Relaxed structures: P63/mmc V2AlC(0001) on I4/mmm MoSi2(110)

7 cells of V2AlC(0001) on 3 of MoSi2(110), with [1-540] along [001]; the film is strained by +2.8% and +2.6% in the plane and −1.7% along its normal. The learned potential PET-MAD placed the film on the substrate, for up to three pairs of terminations. DFT then relaxed up to 6 Å on each side of the interface, with the rest of the substrate held and the rest of the film rigid, and the same atoms of each slab alone.

The interface (14 Al, 14 C, 18 Mo, 36 Si and 28 V atoms), relaxed in r2SCAN+rVV10:
110
Lattice="-6.7666 3.9146 0 -0.0137 -7.8293 0 0 0 38.4" pbc="T T F"
Si -1.121 -7.18 7.081
Si -5.668 -4.551 7.084
Si -1.153 -4.551 7.084
Si -3.371 -3.265 7.081
Si -3.404 -0.636 7.084
Si -5.622 0.65 7.081
Mo -3.393 -5.867 7.166
Mo -5.644 -1.953 7.166
Mo -1.128 -1.953 7.166
Si -2.278 -6.518 9.309
Si -4.514 -5.224 9.31
Si -4.529 -2.603 9.309
Si -0.014 -2.603 9.309
Si -6.765 -1.309 9.31
Si -2.249 -1.309 9.31
Mo -6.779 -3.914 9.351
Mo -2.263 -3.914 9.351
Mo -4.514 0.001 9.351
Si -1.147 -4.561 11.576
Si -3.382 -3.268 11.576
Mo -5.648 -1.957 11.576
Mo -1.132 -1.957 11.576
Si -3.398 -0.646 11.576
Si -5.633 0.646 11.576
Si -1.117 0.646 11.576
Mo -3.383 1.957 11.576
Si -5.649 3.268 11.576
Mo -2.259 -3.913 13.827
Si -4.533 -2.6 13.821
Si -0.013 -2.602 13.838
Si -6.771 -1.308 13.82
Si -2.244 -1.309 13.838
Mo -4.517 -0.002 13.829
Mo -0.001 0 13.83
Si -2.265 1.307 13.84
Si -4.501 2.599 13.838
Si -3.371 -3.29 16.038
Si -1.139 -4.565 16.116
Mo -1.13 -1.958 16.104
Mo -5.657 -1.94 16.06
Si -3.386 -0.649 16.091
Si -5.633 0.659 16.119
Si -1.131 0.653 16.12
Mo -3.381 1.947 16.077
Si -5.654 3.267 16.096
Si -4.506 -2.626 18.122
Mo -0.014 -7.771 18.306
Mo -2.321 -3.953 18.296
Mo -4.463 -0.021 18.303
Si -2.246 -1.421 18.39
Si -6.691 -1.225 18.391
Si -4.577 2.609 18.362
Si -2.289 -6.511 18.472
Si -0.017 -2.605 18.496
V -4.554 -2.61 20.518
V -0.734 -5.966 20.555
V -3.56 -5.473 20.582
V -1.578 -3.128 20.597
V -2.551 -0.316 20.552
V -5.578 0.179 20.619
V -6.442 2.9 20.61
C -4.855 -4.307 21.644
C -2.916 -2.048 21.627
C -1.958 -4.829 21.666
C -5.842 -1.505 21.652
C -0.955 0.156 21.662
C -3.917 0.722 21.67
C -0.02 -2.626 21.792
V -3.258 -3.731 22.729
V -6.138 -3.177 22.733
V -4.201 -0.955 22.73
V -2.266 1.29 22.749
V -0.354 -4.321 22.785
V -1.324 -1.489 22.78
V -5.156 1.857 22.785
Al -0.672 -5.975 24.886
Al -3.574 -5.416 24.886
Al -1.635 -3.179 24.886
Al -4.537 -2.62 24.886
Al -2.598 -0.383 24.886
Al -5.499 0.177 24.886
Al -6.462 2.973 24.886
V -0.345 -4.299 27.015
V -3.247 -3.739 27.015
V -6.149 -3.18 27.015
V -1.307 -1.502 27.015
V -4.209 -0.943 27.015
V -2.27 1.294 27.015
V -5.172 1.853 27.015
C -1.958 -4.857 28.11
C -4.859 -4.298 28.11
C -0.018 -2.62 28.11
C -2.92 -2.061 28.11
C -5.822 -1.501 28.11
C -0.981 0.176 28.11
C -3.883 0.736 28.11
V -0.668 -5.976 29.201
V -3.57 -5.417 29.201
V -1.631 -3.18 29.201
V -4.533 -2.621 29.201
V -2.594 -0.384 29.201
V -5.496 0.175 29.201
V -6.459 2.972 29.201
Al -0.336 -4.291 31.378
Al -3.238 -3.732 31.378
Al -6.14 -3.173 31.378
Al -1.299 -1.495 31.378
Al -4.201 -0.936 31.378
Al -2.262 1.301 31.378
Al -5.164 1.86 31.378

The strained slab of P63/mmc V2AlC(0001) alone (14 Al, 14 C and 28 V atoms), relaxed in r2SCAN+rVV10:
56
Lattice="-6.7666 3.9146 0 -0.0137 -7.8293 0 0 0 24" pbc="T T F"
V -0.648 -5.98 6.62
V -3.55 -5.42 6.62
V -1.611 -3.183 6.62
V -4.513 -2.624 6.62
V -2.574 -0.387 6.62
V -5.476 0.172 6.62
V -6.439 2.968 6.62
C -1.937 -4.859 7.617
C -4.839 -4.3 7.617
C -2.9 -2.063 7.617
C -5.802 -1.504 7.617
C -0.961 0.174 7.617
C -3.863 0.733 7.617
C -6.765 1.292 7.617
V -0.325 -4.299 8.741
V -3.226 -3.739 8.741
V -6.128 -3.18 8.741
V -1.287 -1.503 8.741
V -4.189 -0.943 8.741
V -2.25 1.294 8.741
V -5.152 1.853 8.741
Al -0.651 -5.976 10.878
Al -3.553 -5.417 10.878
Al -1.614 -3.18 10.878
Al -4.515 -2.621 10.878
Al -2.576 -0.384 10.878
Al -5.478 0.175 10.878
Al -6.441 2.972 10.878
V -0.323 -4.3 13.007
V -3.225 -3.741 13.007
V -6.127 -3.181 13.007
V -1.286 -1.504 13.007
V -4.188 -0.944 13.007
V -2.249 1.292 13.007
V -5.151 1.852 13.007
C -1.936 -4.858 14.102
C -4.838 -4.299 14.102
C -2.899 -2.062 14.102
C -5.801 -1.503 14.102
C -0.96 0.175 14.102
C -3.862 0.734 14.102
C -6.764 1.294 14.102
V -0.647 -5.977 15.193
V -3.549 -5.418 15.193
V -1.61 -3.181 15.193
V -4.512 -2.622 15.193
V -2.573 -0.385 15.193
V -5.475 0.174 15.193
V -6.437 2.97 15.193
Al -2.254 -6.529 17.37
Al -0.315 -4.293 17.37
Al -3.217 -3.733 17.37
Al -6.119 -3.174 17.37
Al -1.278 -1.496 17.37
Al -4.18 -0.937 17.37
Al -5.143 1.859 17.37
